Relaxed surfaces of La4IrCd6Sn6 (Im-3m)

Miller indices refer to the conventional cell with roughly a = 9.4 Å. A slab's termination, or an adsorbate's site, needn't be the most stable one. Unless it was free, the lattice is the bulk crystal's, which may come from another functional.

A (211) slab (18 Cd, 3 Ir, 12 La and 18 Sn atoms), relaxed in PBEsol:
51
Lattice="8.1205 0 0 0 13.2608 0 0 0 27.1242" pbc="T T F"
La 4.006 3.155 7.903
Sn 4.037 6.362 8.13
Sn 6.886 1.946 8.521
Sn 6.813 11.314 8.609
Cd 6.267 8.387 8.802
Cd 6.524 4.979 8.893
La 1.143 0.05 9.636
Cd 1.223 3.381 9.557
Cd 1.303 10.02 9.732
La 1.185 6.656 9.913
Ir 5.651 0.026 9.97
Cd 3.921 8.372 10.531
Sn 3.871 11.41 10.579
Cd 3.938 4.888 10.698
Sn 3.811 1.799 10.762
Sn 6.431 6.634 11.398
La 6.727 3.285 11.656
La 6.772 9.951 11.697
Sn 7.072 0.008 12.118
Cd 1.395 1.696 12.495
Sn 1.529 4.718 12.477
Sn 1.583 8.575 12.486
Cd 1.449 11.615 12.488
La 4.06 0.022 13.562
Cd 4.06 3.305 13.562
Ir 0 6.672 13.562
La 4.06 6.664 13.562
Cd 4.06 10.034 13.562
Cd 6.726 1.696 14.629
Sn 6.592 4.718 14.647
Sn 6.537 8.575 14.638
Cd 6.672 11.615 14.636
Sn 1.048 0.008 15.007
La 1.348 9.951 15.428
La 1.394 3.285 15.468
Sn 1.69 6.634 15.726
Sn 4.309 1.799 16.362
Cd 4.183 4.888 16.427
Sn 4.249 11.41 16.545
Cd 4.2 8.372 16.593
Ir 2.47 0.026 17.154
La 6.936 6.656 17.211
Cd 6.817 10.02 17.393
La 6.977 0.05 17.488
Cd 6.898 3.381 17.567
Cd 1.597 4.979 18.231
Cd 1.854 8.387 18.322
Sn 1.307 11.314 18.515
Sn 1.234 1.946 18.603
Sn 4.083 6.362 18.994
La 4.115 3.155 19.221

A (110) slab (12 Cd, 2 Ir, 8 La and 12 Sn atoms), relaxed in PBEsol with the first 13 atoms held:
34
Lattice="8.1205 0 0 -2.7068 7.6561 0 0 0 28.9008" pbc="T T F"
La 4.06 0 12.527
Sn 1.137 1.608 12.527
La -1.353 3.828 12.527
Ir 2.707 3.828 12.527
Sn 4.277 6.048 12.527
Cd 6.767 0.957 14.185
Cd -1.353 6.699 14.185
Sn 4.277 2.718 14.45
Sn 1.137 4.938 14.45
Cd 4.06 0 15.843
La 1.353 1.914 15.843
Cd -1.353 3.828 15.843
La 4.06 5.742 15.843
Sn -1.448 6.766 7.995
Cd -1.336 4.069 9.233
Cd 1.132 7.559 9.233
La 1.41 2.056 9.333
La 3.945 5.641 9.333
Sn 4.308 2.696 10.528
Sn 1.095 4.968 10.62
Cd 6.74 0.976 10.709
Cd -1.441 6.761 10.919
Sn 6.437 1.191 17.171
Sn -1.049 6.484 17.212
Cd 4.001 2.913 17.523
Cd 1.47 4.703 17.546
Ir 8.067 0.038 18.781
La -1.311 3.884 19.169
La 1.314 7.598 19.169
Sn 1.495 2.085 19.375
Sn 3.946 5.552 19.375
Cd 4.119 2.83 20.6
Cd 1.434 4.728 20.736
Sn 6.82 0.92 20.91

A (310) slab (24 Cd, 4 Ir, 16 La and 24 Sn atoms), relaxed in PBEsol with the first 21 atoms held:
68
Lattice="9.3768 0 0 -4.6884 14.826 0 0 0 27.5008" pbc="T T F"
Sn 4.688 12.721 11.912
Cd 0 5.189 12.268
Cd 0 12.602 12.268
Sn 4.688 5.545 12.386
La 2.344 0 13.009
La 7.033 0 13.009
Cd -2.344 7.413 13.009
Cd 2.344 7.413 13.009
Sn 4.688 9.281 13.632
Cd 0 2.224 13.75
Cd 0 9.637 13.75
Sn 4.688 2.105 14.106
La 2.344 4.448 14.492
La 7.033 4.448 14.492
Sn -1.969 11.861 14.492
Sn 1.969 11.861 14.492
Ir 4.688 11.861 14.492
Sn 0 6.79 14.877
Cd 4.688 6.672 15.233
Cd 0 14.085 15.233
Sn 4.688 14.441 15.352
Cd 4.688 7.087 8.04
Sn 4.688 14.495 8.184
Sn -2.555 9.013 8.577
Sn 2.555 9.013 8.577
La 2.536 1.707 8.723
La 6.841 1.707 8.723
Sn 4.688 4.04 8.773
Ir 0 9.12 9.079
Cd 4.688 11.057 9.149
Cd 0 3.632 9.368
Sn 0 11.68 9.401
Cd -2.474 13.326 9.791
Cd 2.474 13.326 9.791
La 2.326 5.91 9.999
La 7.051 5.91 9.999
Sn 4.688 0.341 10.66
Cd 0 0.813 10.826
Cd 4.688 8.171 10.835
Sn 0 7.945 11.303
Ir 4.688 3.006 11.481
Sn 2.006 3.007 11.591
Sn 7.371 3.007 11.591
La -2.346 10.428 11.56
La 2.346 10.428 11.56
Cd 2.425 1.449 16.041
Cd 6.952 1.449 16.041
La -2.364 8.886 15.988
La 2.364 8.886 15.988
Sn 0 3.296 16.57
Cd 0 11.105 16.635
Cd 4.688 3.74 16.726
Ir 0 5.836 17.263
Sn 4.688 10.894 17.323
La -2.483 13.262 17.409
La 2.483 13.262 17.409
Sn 2.623 5.963 17.62
Sn 6.754 5.963 17.62
Sn 4.688 0.815 18.088
Cd 4.688 8.001 18.092
Cd 0 0.782 18.172
Sn 0 8.225 18.405
La 2.269 3.046 18.881
La 7.108 3.046 18.881
Cd -1.964 10.329 18.871
Cd 1.964 10.329 18.871
Sn 0 12.508 19.339
Cd 4.688 5.047 19.627

A (110) slab (12 Cd, 2 Ir, 8 La and 12 Sn atoms), relaxed in PBEsol with the first 15 atoms held:
34
Lattice="8.1205 0 0 -2.7068 7.6561 0 0 0 27.2432" pbc="T T F"
Cd 6.767 0.957 11.135
Cd -1.353 6.699 11.135
La 4.06 0 12.793
Sn 1.137 1.608 12.793
La -1.353 3.828 12.793
Ir 2.707 3.828 12.793
Sn 4.277 6.048 12.793
Cd 6.767 0.957 14.45
Cd -1.353 6.699 14.45
Sn 4.277 2.718 14.716
Sn 1.137 4.938 14.716
Cd 4.06 0 16.108
La 1.353 1.914 16.108
Cd -1.353 3.828 16.108
La 4.06 5.742 16.108
Cd 4.194 2.777 7.822
Cd 1.22 4.88 7.822
Sn 6.755 0.966 8.145
Sn -1.341 6.691 8.145
Cd 4.06 0 9.236
Cd -1.353 3.828 9.236
La 1.448 2.047 9.605
La 3.966 5.609 9.605
Sn 4.348 2.668 10.934
Sn 1.066 4.988 10.934
Sn 6.42 1.202 17.495
Sn -1.007 6.454 17.495
Cd 3.955 2.946 17.956
Cd 1.459 4.71 17.956
Ir 0 0 18.972
La 4.06 0 19.405
La -1.353 3.828 19.405
Sn 1.481 2.095 19.512
Sn 3.932 5.561 19.512

A (332) slab (36 Cd, 6 Ir, 24 La and 36 Sn atoms), relaxed in PBEsol with the first 38 atoms held:
102
Lattice="13.2608 0 0 0 15.5497 0 0 0 27.9548" pbc="T T F"
Sn 0 14.503 11.818
La 3.315 14.843 11.978
La 9.946 14.843 11.978
Sn 6.63 15.182 12.138
Cd 1.658 12.016 12.478
Cd 11.603 12.016 12.478
Sn 4.707 11.903 12.718
Sn 8.553 11.903 12.718
Ir 0 1.414 12.978
La 0 9.188 12.978
Cd 3.315 9.188 12.978
La 6.63 9.188 12.978
Cd 9.946 9.188 12.978
Sn 4.707 6.474 13.238
Sn 8.553 6.474 13.238
Cd 1.658 6.361 13.478
Cd 11.603 6.361 13.478
Sn 6.63 3.195 13.817
La 3.315 3.534 13.977
La 9.946 3.534 13.977
Sn 0 3.873 14.137
Cd 4.973 0.707 14.477
Cd 8.288 0.707 14.477
Sn 1.923 0.594 14.717
Sn 11.338 0.594 14.717
Ir 6.63 5.654 14.977
La 0 13.429 14.977
Cd 3.315 13.429 14.977
La 6.63 13.429 14.977
Cd 9.946 13.429 14.977
Sn 1.923 10.715 15.237
Sn 11.338 10.715 15.237
Cd 4.973 10.602 15.477
Cd 8.288 10.602 15.477
Sn 0 7.435 15.817
La 3.315 7.775 15.977
La 9.946 7.775 15.977
Sn 6.63 8.114 16.137
Sn 0.007 6.357 8.031
La 10.024 6.432 8.091
Sn 8.528 3.443 8.585
Cd 11.558 3.667 8.596
Cd 1.859 3.993 8.555
Sn 4.782 3.259 8.751
Cd 3.358 0.599 9.001
La 6.668 0.559 8.977
Cd 9.97 0.688 8.984
Sn 4.899 13.359 9.095
Sn 8.382 13.363 9.104
La 0.056 0.889 9.279
Cd 1.727 13.489 9.43
Cd 11.528 13.519 9.428
Ir 13.163 8.484 9.556
Sn 6.603 10.545 9.577
La 3.29 10.611 9.929
La 9.929 10.597 9.939
Sn 13.232 11.07 9.895
Cd 8.024 7.851 10.221
Cd 5.033 7.862 10.445
Sn 2.07 7.61 10.626
Sn 11.107 7.642 10.812
Cd 3.391 4.99 10.911
Cd 9.882 4.913 10.966
La 13.246 4.902 11.049
La 6.642 4.967 11.081
Ir 6.638 12.769 11.195
Sn 11.302 2.248 11.32
Sn 2.009 2.271 11.313
Cd 8.289 2.139 11.393
Cd 5.013 2.087 11.478
Cd 11.643 4.981 16.476
Sn 4.671 4.82 16.635
Sn 8.639 4.797 16.642
Cd 1.658 4.929 16.562
Ir 0.008 9.849 16.76
La 0.012 2.101 16.874
La 6.615 2.166 16.906
Cd 10.021 2.078 17.044
Cd 3.252 2.155 16.988
Sn 4.477 14.976 17.143
Sn 8.7 15.008 17.329
Cd 11.664 14.755 17.51
Cd 1.394 14.766 17.734
La 3.298 12.02 18.015
La 9.921 12.007 18.026
Sn 6.601 11.547 18.06
Sn 13.233 12.073 18.378
Ir 6.533 14.134 18.399
Cd 4.898 9.098 18.527
Cd 8.357 9.129 18.525
La 6.686 6.179 18.676
Sn 1.752 9.255 18.85
Sn 11.529 9.259 18.86
Cd 3.34 6.38 18.971
La 0.038 6.509 18.978
Cd 9.988 6.469 18.954
Sn 11.413 3.809 19.204
Cd 8.489 3.075 19.4
Cd 4.928 3.401 19.359
Sn 1.897 3.625 19.37
La 3.394 0.636 19.864
Sn 6.638 0.711 19.924

A (310) slab (24 Cd, 4 Ir, 16 La and 24 Sn atoms), relaxed in PBEsol with the first 26 atoms held:
68
Lattice="9.3768 0 0 -4.6884 14.826 0 0 0 27.3822" pbc="T T F"
Sn 1.969 2.965 11.527
Ir 4.688 2.965 11.527
Sn 7.408 2.965 11.527
La -2.344 10.378 11.527
La 2.344 10.378 11.527
Sn 4.688 12.721 11.912
Cd 0 5.189 12.268
Cd 0 12.602 12.268
Sn 4.688 5.545 12.386
La 2.344 0 13.009
La 7.033 0 13.009
Cd -2.344 7.413 13.009
Cd 2.344 7.413 13.009
Sn 4.688 9.281 13.632
Cd 0 2.224 13.75
Cd 0 9.637 13.75
Sn 4.688 2.105 14.106
La 2.344 4.448 14.492
La 7.033 4.448 14.492
Sn -1.969 11.861 14.492
Sn 1.969 11.861 14.492
Ir 4.688 11.861 14.492
Sn 0 6.79 14.877
Cd 4.688 6.672 15.233
Cd 0 14.085 15.233
Sn 4.688 14.441 15.352
Cd 0 14.06 7.834
Cd 4.688 7.061 8.042
Sn 4.688 14.479 8.121
Sn -2.552 8.985 8.548
Sn 2.552 8.985 8.548
La 2.589 1.659 8.653
La 6.788 1.659 8.653
Sn 4.688 4.051 8.841
Ir 0 9.028 9.062
Cd 4.688 11.033 9.147
Cd 0 3.604 9.277
Sn 0 11.586 9.36
Cd -2.512 13.292 9.768
Cd 2.512 13.292 9.768
La 2.302 5.916 9.992
La 7.075 5.916 9.992
Sn 4.688 0.354 10.746
Cd 0 0.779 10.778
Cd 4.688 8.154 10.823
Sn 0 7.919 11.313
Cd 2.437 1.44 16.036
Cd 6.94 1.44 16.036
La -2.367 8.887 15.99
La 2.367 8.887 15.99
Sn 0 3.291 16.52
Cd 0 11.11 16.637
Cd 4.688 3.814 16.794
Ir 0 5.822 17.261
Sn 4.688 10.901 17.32
La -2.474 13.267 17.424
La 2.474 13.267 17.424
Sn 2.648 5.968 17.609
Sn 6.729 5.968 17.609
Sn 4.688 0.901 18.094
Cd 4.688 7.982 18.095
Cd 0 0.791 18.164
Sn 0 8.209 18.39
La 2.196 3.094 18.809
La 7.181 3.094 18.809
Cd -1.959 10.321 18.875
Cd 1.959 10.321 18.875
Sn 0 12.488 19.351
